Relaxed structures from a DFT study of a regular Si-Si bond near the interface of Si4O5N2 on Si(001)

They can include metastable forms and reference structures, such as a clean host or a free molecule. Learned potentials proposed many of the starting structures, and made any amorphous part.

A reaction's end (H8N22O54Si154), relaxed in r2SCAN:
238
Lattice="11.5491 0 0 0 11.5491 0 -0.5436 -0.5228 28.8671" pbc="T T T"
O 10.915 7.249 0.171
H 6.273 4.102 0.348
O 0.41 11.397 0.253
O 3.331 11.402 0.269
Si 9.281 3.735 0.533
Si 4.986 11.356 0.538
Si 10.312 11.406 0.463
Si 2.208 3.625 0.666
O 5.086 6.105 0.715
Si 4.544 7.626 0.675
Si 5.106 3.526 1.032
Si 9.466 7.427 1.001
Si 2.24 7.677 0.999
Si 1.868 11.421 1.069
Si 9.595 1.76 1.828
O 5.509 8.183 1.865
Si 9.559 9.579 1.937
Si 1.734 5.611 2.011
Si 5.526 1.565 2.092
Si 1.854 1.88 2.223
Si 5.304 5.43 2.247
Si 9.271 5.476 2.182
Si 5.535 9.783 2.269
Si 1.817 9.512 2.363
Si 7.599 1.768 3.27
Si 11.375 1.882 3.417
Si 11.32 5.583 3.391
Si 7.62 9.708 3.374
Si 7.339 5.663 3.461
Si 11.337 9.503 3.503
Si 3.722 1.813 3.611
Si 3.488 5.72 3.617
Si 3.681 9.677 3.728
Si 7.482 7.677 4.715
Si 11.359 -0.066 4.791
Si 7.584 -0.02 4.819
Si 7.481 3.696 4.75
Si 11.362 3.743 4.848
Si 11.321 7.535 4.79
Si 3.667 3.768 4.921
Si 3.637 7.659 4.933
Si 3.637 -0.004 5.048
Si 9.39 7.59 6.141
Si 5.652 -0.073 6.22
Si 9.472 -0.059 6.2
Si 1.72 3.73 6.243
Si 5.619 3.723 6.219
Si 9.404 3.744 6.166
Si 1.675 7.609 6.215
Si 5.616 7.617 6.191
Si 1.662 -0.058 6.257
Si 9.408 5.677 7.538
Si 9.432 9.529 7.52
Si 1.701 1.83 7.622
Si 5.609 1.814 7.595
Si 9.442 1.839 7.578
Si 1.726 5.681 7.579
Si 5.632 5.678 7.552
Si 1.676 9.54 7.558
Si 5.602 9.536 7.56
Si 3.663 1.791 8.923
Si 7.521 1.803 8.946
Si 3.682 5.674 8.916
Si 7.521 5.673 8.947
Si 11.339 5.676 8.931
Si 3.63 9.535 8.875
Si 7.523 9.535 8.916
Si 11.333 9.542 8.927
Si 11.347 1.822 8.972
Si -0.194 -0.114 10.333
Si 3.644 -0.13 10.287
Si 7.51 -0.117 10.326
Si -0.188 3.74 10.302
Si 3.673 3.715 10.261
Si 7.51 3.724 10.278
Si -0.185 7.629 10.279
Si 3.649 7.633 10.257
Si 7.521 7.622 10.281
Si 1.762 3.691 11.64
Si 5.586 3.718 11.631
Si 9.424 3.679 11.623
Si 9.451 7.639 11.633
Si 5.573 7.691 11.612
Si 1.753 -0.139 11.695
Si 5.551 -0.129 11.666
Si 9.437 -0.118 11.696
Si 1.738 7.591 11.659
Si 9.469 5.646 12.849
Si 5.527 5.726 12.852
Si 5.553 1.788 13.02
Si 1.749 5.616 12.968
Si 1.739 1.785 13.065
Si 9.431 1.795 13.066
Si 1.796 9.49 13.085
Si 9.438 9.523 13.08
Si 5.606 9.551 13.114
Si 7.504 5.797 14.05
Si -0.222 5.459 14.251
Si 3.688 5.695 14.316
Si -0.191 1.727 14.445
Si 7.468 1.747 14.388
Si 3.667 1.833 14.444
Si -0.16 9.44 14.4
Si 3.706 9.478 14.533
Si 7.546 9.644 14.52
Si 7.318 3.878 15.293
Si -0.131 7.383 15.528
Si 7.518 7.568 15.6
Si -0.19 -0.222 15.814
Si 3.731 -0.084 15.823
Si -0.268 3.629 15.837
Si 3.608 3.826 15.754
Si 3.728 7.491 15.884
Si 7.615 0.001 16.06
Si 9.063 3.867 16.747
Si 5.619 4.452 16.817
Si 9.48 7.096 16.772
Si 1.676 6.89 16.932
Si 1.743 0.178 17.033
Si 5.773 6.806 16.958
H 1.723 1.676 17.056
Si 1.698 4.381 17.07
Si 5.578 -0.038 17.317
N 9.291 5.438 17.402
Si 9.673 -0.037 17.482
O 8.305 2.768 17.785
O 1.355 7.848 18.237
O 5.367 10.109 18.213
N 5.652 1.342 18.439
O 6.044 3.951 18.361
N 9.772 7.637 18.413
O 10.241 1.116 18.538
O 1.982 3.704 18.549
O 6.281 6.968 18.516
O 9.453 10.236 18.466
Si 6.907 2.595 18.617
Si 9.712 6.006 18.938
Si 1.848 -0.064 19.369
O 11.146 5.442 19.447
Si 9.376 8.932 19.422
N 3.565 -0.112 19.62
O 3.415 8.659 19.555
Si 4.43 9.929 19.554
Si 1.807 8.368 19.693
Si 4.545 1.313 19.803
Si 7.144 7.038 19.89
Si 10.873 1.313 20.039
N 1.05 1.477 19.954
Si 1.928 3.028 20.028
N 7.795 8.645 20.023
O 7.418 2.289 20.114
N 8.497 5.9 20.113
N 1.188 9.982 20.067
N 3.487 2.516 20.575
O 1.363 7.091 20.683
O 7.554 -0.332 20.838
Si 0.454 5.688 20.811
O 10.365 9.013 20.759
O 5.406 9.684 20.82
O 10.606 -0.017 20.911
O 10.159 2.491 20.9
H 6.154 6.797 20.941
O 1.334 4.284 20.97
Si 7.009 9.713 21.088
Si 7.054 1.163 21.25
Si -0.111 10.178 21.182
N 5.372 1.155 21.359
Si 9.029 5.609 21.716
N 10.761 5.832 22.025
H 2.905 0.506 22.081
Si 3.875 1.604 22.08
O 8.629 4.127 22.221
Si 9.268 2.649 22.271
O 8.013 1.628 22.466
O 8.115 6.653 22.543
O 7.301 9.216 22.616
O 0.507 10.329 22.681
Si 7.234 7.752 23.312
O 5.651 7.345 23.369
O 10.201 2.431 23.565
O 3.91 2.042 23.654
H 1.312 4.704 23.723
Si 10.977 6.098 23.719
O 10.816 7.679 24.083
Si 0.996 10.845 24.164
O 2.492 -0.096 24.339
N 0.88 5.404 24.312
O 3.244 8.024 24.334
H 7.078 4.309 24.358
O 9.667 5.461 24.458
O 0.068 0.525 24.639
Si 4.722 7.447 24.692
Si 3.571 0.986 24.893
Si 10.494 1.636 24.94
N 7.853 7.657 24.908
N 0.902 9.429 25.121
N 7.134 4.874 25.195
O 4.886 0.12 25.262
Si 8.408 6.01 25.319
Si 10.934 8.696 25.345
O 4.629 5.971 25.4
O 9.833 9.864 25.42
O 9.219 0.859 25.549
Si 2.223 8.452 25.543
N 5.397 8.564 25.809
N 7.315 10.435 25.906
O 10.975 2.736 26.014
Si 1.377 5.496 25.965
Si 7.084 8.742 26.005
O 3.097 1.857 26.182
Si 5.759 5.084 26.19
O 1.845 7.024 26.224
Si 8.913 10.961 26.197
Si 5.984 -0.154 26.438
O 2.497 4.393 26.372
O 2.987 9.349 26.64
O 6.712 1.264 26.713
O 10.9 7.871 26.731
N 5.123 3.597 26.767
N 8.885 6.103 26.947
Si 3.435 3.232 27.028
N 0.027 5.221 27.009
Si 4.493 9.111 27.15
Si -0.388 3.589 27.365
Si 10.473 6.469 27.433
O 6.31 5.943 27.468
O 7.46 8.326 27.534
Si 6.151 2.485 27.634
N 5.15 10.589 27.789
O 9.199 10.981 27.805
Si 7.639 6.75 27.951
O 0.756 2.826 28.206
O 4.433 7.931 28.237
O 7.497 3.042 28.349
H 5.202 1.633 28.382
O 9.92 3.622 28.377
H 1.169 7.415 28.517
N 3.225 3.068 28.768

A reaction's end (H8N22O54Si154), relaxed in HSE06:
238
Lattice="11.5491 0 0 0 11.5491 0 -0.5436 -0.5228 28.8671" pbc="T T T"
O 10.917 7.282 0.155
O 3.301 11.313 0.344
O 0.412 11.352 0.323
H 7.619 11.039 0.415
Si 10.322 11.412 0.515
Si 9.301 3.829 0.573
O 5.15 6.035 0.61
Si 4.94 11.254 0.624
Si 2.196 3.566 0.664
Si 4.575 7.544 0.671
H 7.689 0.105 0.838
Si 5.179 3.294 0.83
Si 9.48 7.445 1
Si 2.277 7.586 1.04
Si 1.853 11.351 1.145
Si 9.579 1.788 1.832
O 5.562 8.08 1.849
Si 5.468 5.243 2.048
Si 1.801 5.525 2.044
Si 9.579 9.569 1.981
Si 5.479 1.465 2.138
Si 1.849 1.832 2.245
Si 9.384 5.512 2.227
Si 5.548 9.669 2.296
Si 1.827 9.422 2.401
Si 7.585 1.727 3.272
Si 11.366 1.861 3.427
Si 7.396 5.602 3.422
Si 11.405 5.556 3.437
Si 7.632 9.644 3.4
Si 3.654 5.565 3.522
Si 11.352 9.448 3.536
Si 3.704 1.728 3.645
Si 3.704 9.569 3.749
Si 7.5 3.651 4.743
Si 7.505 7.606 4.714
Si 7.588 -0.067 4.821
Si 11.361 7.491 4.827
Si 11.37 11.447 4.793
Si 3.706 3.689 4.927
Si 11.383 3.704 4.871
Si 3.706 7.517 4.885
Si 3.648 11.45 5.062
Si 9.412 7.53 6.146
Si 9.481 -0.104 6.198
Si 1.751 3.685 6.245
Si 5.65 3.674 6.226
Si 9.418 3.7 6.17
Si 1.742 7.533 6.196
Si 5.648 7.555 6.193
Si 5.666 11.427 6.227
Si 1.672 -0.113 6.261
Si 9.423 5.628 7.548
Si 1.712 9.475 7.54
Si 9.448 9.48 7.513
Si 1.728 1.782 7.618
Si 5.632 1.766 7.599
Si 9.458 1.793 7.576
Si 1.751 5.629 7.586
Si 5.653 5.628 7.56
Si 5.623 9.483 7.556
Si 3.684 1.754 8.924
Si 7.541 1.76 8.948
Si 3.703 5.635 8.921
Si 11.358 5.633 8.93
Si 3.653 9.498 8.872
Si 7.543 9.492 8.913
Si 11.36 9.488 8.906
Si 11.368 1.781 8.962
Si 7.538 5.632 8.955
Si -0.171 -0.159 10.313
Si 3.663 -0.166 10.285
Si 7.528 -0.158 10.323
Si -0.17 3.698 10.296
Si 3.689 3.679 10.261
Si 7.526 3.683 10.277
Si -0.171 7.59 10.273
Si 3.663 7.6 10.255
Si 7.536 7.586 10.282
Si 9.441 3.648 11.617
Si 1.775 3.662 11.635
Si 5.602 3.686 11.628
Si 9.467 7.612 11.629
Si 5.586 7.665 11.608
Si 1.766 -0.168 11.687
Si 5.568 -0.158 11.662
Si 9.46 -0.152 11.684
Si 1.75 7.565 11.653
Si 9.485 5.619 12.837
Si 5.539 5.697 12.839
Si 5.566 1.761 13.015
Si 1.759 5.592 12.959
Si 1.749 1.76 13.057
Si 9.446 1.765 13.054
Si 1.805 9.466 13.079
Si 5.618 9.526 13.111
Si 9.45 9.499 13.076
Si 7.517 5.779 14.03
Si -0.21 5.444 14.244
Si 3.699 5.675 14.301
Si -0.182 1.716 14.437
Si 7.483 1.727 14.378
Si 3.676 1.815 14.432
Si -0.151 9.424 14.399
Si 3.714 9.46 14.524
Si 7.557 9.629 14.514
Si 7.331 3.865 15.276
Si -0.124 7.367 15.527
Si 7.531 7.546 15.579
Si 3.613 3.812 15.737
Si -0.186 -0.228 15.804
Si 3.732 -0.097 15.811
Si -0.265 3.622 15.828
Si 3.741 7.47 15.863
Si 7.617 -0.009 16.055
Si 9.064 3.864 16.743
Si 5.624 4.448 16.787
Si 9.483 7.079 16.768
Si 5.786 6.798 16.941
Si 1.692 6.877 16.917
Si 1.745 0.193 17.016
H 1.728 1.693 17.009
Si 1.704 4.374 17.054
Si 5.571 -0.034 17.311
N 9.287 5.429 17.413
Si 9.677 -0.034 17.472
O 8.293 2.759 17.762
O 1.392 7.835 18.223
O 5.353 10.122 18.209
O 6.036 3.95 18.331
N 5.64 1.35 18.423
N 9.754 7.638 18.404
O 9.465 10.235 18.445
O 10.236 1.116 18.533
O 1.976 3.715 18.541
O 6.291 6.98 18.496
Si 6.895 2.599 18.595
Si 9.692 6.016 18.947
Si 1.841 -0.045 19.352
Si 9.38 8.943 19.412
O 11.122 5.459 19.462
N 3.555 -0.095 19.609
O 3.416 8.676 19.568
Si 4.423 9.95 19.553
Si 1.811 8.376 19.68
Si 4.533 1.329 19.787
N 1.041 1.493 19.94
Si 7.136 7.073 19.879
Si 10.866 1.32 20.033
Si 1.915 3.046 20.019
N 7.796 8.675 20.013
N 1.187 9.993 20.038
O 7.401 2.311 20.095
N 8.48 5.937 20.125
N 3.474 2.528 20.564
O 1.352 7.109 20.674
O 10.375 9.031 20.742
O 7.55 -0.299 20.827
Si 0.438 5.712 20.814
O 5.408 9.715 20.81
O 10.613 -0.01 20.902
O 10.145 2.486 20.904
H 6.136 6.849 20.926
O 1.317 4.303 20.96
Si 7.009 9.746 21.074
Si 7.039 1.191 21.23
Si -0.097 10.192 21.167
N 5.36 1.173 21.334
Si 9.008 5.654 21.73
N 10.743 5.882 22.027
H 2.899 0.521 22.079
Si 3.871 1.617 22.065
O 8.634 4.159 22.213
Si 9.248 2.672 22.265
O 7.98 1.669 22.452
O 8.082 6.691 22.561
O 7.301 9.262 22.604
O 0.546 10.367 22.656
Si 7.212 7.812 23.32
O 5.627 7.426 23.37
O 3.94 2.05 23.636
O 10.154 2.442 23.573
H 1.241 4.73 23.722
Si 10.946 6.164 23.718
O 10.788 7.744 24.078
Si 1.003 10.887 24.15
N 0.841 5.451 24.304
O 3.221 8.079 24.338
O 2.502 -0.054 24.361
H 7.07 4.375 24.352
O 9.629 5.542 24.451
O 0.037 0.542 24.608
Si 4.701 7.51 24.694
Si 3.578 1.044 24.904
Si 10.479 1.658 24.944
N 7.812 7.751 24.924
N 0.872 9.479 25.111
N 7.105 4.954 25.177
Si 8.373 6.094 25.316
Si 10.901 8.753 25.346
O 4.91 0.267 25.398
O 4.605 6.03 25.384
O 9.776 9.902 25.447
Si 2.182 8.486 25.535
O 9.206 0.91 25.609
N 5.361 8.623 25.828
O 11.008 2.761 25.987
Si 1.334 5.535 25.956
Si 7.042 8.833 26.044
O 3.046 1.955 26.129
N 7.266 10.554 26.05
Si 5.734 5.149 26.178
O 1.795 7.062 26.203
Si 8.9 11.01 26.261
O 2.466 4.461 26.384
Si 5.907 -0.08 26.646
O 10.891 7.909 26.719
O 2.933 9.355 26.656
N 5.094 3.682 26.804
N 8.868 6.171 26.937
Si 3.4 3.291 27.012
N -0.009 5.244 26.999
Si 4.427 9.102 27.174
O 6.452 1.299 27.298
Si -0.407 3.606 27.35
O 6.3 6.031 27.429
Si 10.459 6.508 27.419
O 7.438 8.383 27.559
O 9.263 11.006 27.843
Si 6.063 2.751 27.936
Si 7.63 6.8 27.948
N 5.052 10.549 27.862
O 0.703 2.843 28.228
O 4.365 7.906 28.242
O 9.866 3.585 28.305
O 7.419 3.414 28.508
H 1.215 7.293 28.549
N 3.18 2.997 28.727

A reaction's end (H8N22O54Si154), relaxed in HSE06:
238
Lattice="11.5491 0 0 0 11.5491 0 -0.5436 -0.5228 28.8671" pbc="T T T"
O 10.917 7.237 0.168
H 6.244 4.113 0.346
O 0.405 11.395 0.282
O 3.326 11.394 0.29
Si 9.279 3.721 0.537
Si 4.979 11.351 0.547
Si 10.31 11.402 0.487
Si 2.201 3.631 0.678
O 5.084 6.11 0.733
Si 4.543 7.628 0.698
Si 5.083 3.531 1.033
Si 9.472 7.422 0.997
Si 2.241 7.671 1.028
Si 1.866 11.419 1.088
Si 9.601 1.757 1.846
O 5.51 8.184 1.883
Si 1.741 5.607 2.036
Si 9.564 9.571 1.951
Si 5.522 1.568 2.091
Si 1.859 1.881 2.234
Si 9.279 5.471 2.182
Si 5.3 5.429 2.258
Si 5.533 9.782 2.283
Si 1.815 9.511 2.381
Si 7.598 1.766 3.273
Si 11.381 1.882 3.43
Si 11.322 5.58 3.403
Si 7.622 9.704 3.381
Si 7.344 5.656 3.463
Si 11.336 9.499 3.519
Si 3.728 1.811 3.619
Si 3.492 5.72 3.635
Si 3.683 9.677 3.741
Si 7.485 7.671 4.718
Si 11.36 -0.067 4.8
Si 7.585 -0.021 4.822
Si 7.484 3.691 4.755
Si 11.323 7.531 4.801
Si 11.364 3.741 4.859
Si 3.673 3.764 4.93
Si 3.639 7.66 4.946
Si 3.639 -0.004 5.058
Si 9.39 7.587 6.146
Si 5.656 -0.075 6.224
Si 9.472 -0.059 6.204
Si 1.724 3.729 6.249
Si 5.624 3.721 6.225
Si 9.405 3.741 6.172
Si 1.676 7.607 6.222
Si 5.621 7.614 6.196
Si 1.663 -0.06 6.263
Si 9.409 5.675 7.542
Si 9.433 9.528 7.522
Si 1.703 1.829 7.626
Si 5.613 1.811 7.598
Si 9.443 1.837 7.582
Si 1.729 5.679 7.584
Si 5.635 5.676 7.556
Si 1.678 9.54 7.561
Si 5.606 9.534 7.563
Si 3.665 1.789 8.923
Si 7.523 1.801 8.949
Si 3.685 5.673 8.918
Si 7.523 5.673 8.949
Si 11.341 5.675 8.932
Si 3.633 9.534 8.875
Si 7.527 9.535 8.918
Si 11.335 9.542 8.927
Si 11.348 1.821 8.973
Si -0.192 -0.115 10.333
Si 3.646 -0.132 10.287
Si 7.513 -0.119 10.327
Si -0.185 3.739 10.301
Si 3.675 3.714 10.259
Si 7.513 3.723 10.276
Si -0.183 7.629 10.277
Si 3.651 7.633 10.256
Si 7.524 7.622 10.281
Si 1.764 3.691 11.636
Si 5.589 3.715 11.626
Si 9.426 3.678 11.62
Si 9.454 7.641 11.63
Si 5.575 7.692 11.608
Si 1.755 -0.139 11.693
Si 5.553 -0.131 11.664
Si 9.44 -0.118 11.695
Si 1.739 7.592 11.656
Si 9.474 5.646 12.841
Si 5.529 5.723 12.84
Si 5.556 1.788 13.014
Si 1.752 5.617 12.962
Si 1.742 1.786 13.06
Si 9.434 1.796 13.061
Si 1.797 9.49 13.082
Si 5.608 9.55 13.111
Si 9.439 9.523 13.078
Si 7.506 5.797 14.035
Si -0.218 5.461 14.244
Si 3.693 5.693 14.305
Si -0.189 1.732 14.438
Si 7.471 1.746 14.381
Si 3.67 1.833 14.436
Si -0.159 9.441 14.398
Si 3.707 9.475 14.527
Si 7.547 9.644 14.516
Si 7.322 3.881 15.28
Si -0.128 7.382 15.525
Si 7.522 7.561 15.584
Si 3.611 3.827 15.74
Si -0.19 -0.216 15.805
Si 3.728 -0.084 15.812
Si -0.267 3.635 15.826
Si 3.737 7.484 15.87
Si 7.612 0.004 16.053
Si 9.063 3.87 16.739
Si 5.622 4.454 16.799
Si 9.479 7.088 16.763
Si 5.782 6.803 16.949
Si 1.686 6.885 16.917
Si 1.742 0.195 17.019
H 1.722 1.694 17.022
Si 1.702 4.38 17.055
Si 5.57 -0.031 17.311
N 9.295 5.436 17.402
Si 9.672 -0.032 17.473
O 8.296 2.765 17.762
O 1.383 7.837 18.226
O 5.361 10.121 18.205
O 6.04 3.947 18.34
N 5.643 1.349 18.425
N 9.758 7.64 18.398
O 9.45 10.236 18.445
O 10.238 1.111 18.537
O 1.979 3.709 18.536
O 6.295 6.972 18.503
Si 6.902 2.594 18.599
Si 9.708 6.016 18.935
Si 1.849 -0.054 19.354
Si 9.376 8.94 19.408
O 11.14 5.461 19.45
Si 4.43 9.943 19.548
N 3.563 -0.102 19.608
O 3.422 8.669 19.554
Si 1.817 8.37 19.68
Si 4.54 1.322 19.79
N 1.05 1.484 19.939
Si 7.15 7.052 19.881
Si 10.876 1.308 20.034
Si 1.924 3.037 20.015
N 7.799 8.658 20.018
N 1.196 9.986 20.044
O 7.416 2.283 20.093
N 8.499 5.917 20.114
N 3.48 2.52 20.565
O 1.366 7.101 20.674
O 10.376 9.019 20.733
Si 0.454 5.702 20.807
O 5.408 9.698 20.809
O 7.551 -0.326 20.854
O 10.624 -0.022 20.903
O 10.161 2.472 20.909
H 6.153 6.817 20.929
O 1.331 4.295 20.954
Si 7.007 9.718 21.086
Si 7.047 1.173 21.238
Si -0.096 10.174 21.166
N 5.366 1.169 21.34
Si 9.032 5.62 21.715
N 10.764 5.851 22.025
H 2.907 0.503 22.068
Si 3.871 1.605 22.067
O 8.65 4.132 22.207
Si 9.265 2.647 22.271
O 7.993 1.649 22.455
O 8.102 6.65 22.543
O 7.288 9.208 22.61
O 0.524 10.316 22.664
Si 7.22 7.748 23.309
O 5.64 7.344 23.373
O 3.915 2.034 23.642
O 10.174 2.416 23.578
H 1.315 4.726 23.713
Si 10.971 6.107 23.721
O 10.809 7.682 24.098
Si 0.997 10.837 24.15
O 2.484 -0.085 24.331
N 0.867 5.404 24.313
O 3.244 8.011 24.345
H 7.08 4.302 24.372
O 9.657 5.47 24.446
O 0.05 0.504 24.613
Si 4.722 7.442 24.702
Si 3.571 0.989 24.885
Si 10.491 1.618 24.944
N 7.836 7.659 24.906
N 0.905 9.425 25.114
N 7.137 4.874 25.202
O 4.878 0.119 25.271
Si 8.403 6.018 25.314
O 4.64 5.97 25.41
Si 10.938 8.695 25.359
Si 2.22 8.441 25.547
O 9.829 9.851 25.457
O 9.227 0.846 25.577
N 5.389 8.563 25.82
N 7.31 10.434 25.924
O 10.998 2.71 26.015
Si 1.367 5.488 25.964
Si 7.075 8.741 26.01
O 3.102 1.867 26.169
Si 5.766 5.083 26.2
O 1.838 7.014 26.224
Si 8.909 10.952 26.226
Si 5.972 -0.16 26.449
O 2.49 4.391 26.371
O 2.98 9.332 26.648
O 6.695 1.257 26.734
O 10.921 7.864 26.739
N 5.122 3.6 26.778
N 8.889 6.118 26.937
Si 3.433 3.235 27.027
N 0.016 5.207 27.003
Si 4.484 9.105 27.162
Si -0.402 3.577 27.362
Si 10.476 6.464 27.431
O 6.322 5.935 27.478
O 7.454 8.322 27.534
Si 6.131 2.476 27.651
N 5.136 10.584 27.798
O 9.194 10.972 27.832
Si 7.648 6.751 27.947
O 0.724 2.837 28.241
O 9.877 3.599 28.334
O 4.422 7.938 28.261
H 5.163 1.631 28.387
O 7.462 3.01 28.403
H 1.174 7.389 28.541
N 3.208 3.074 28.765
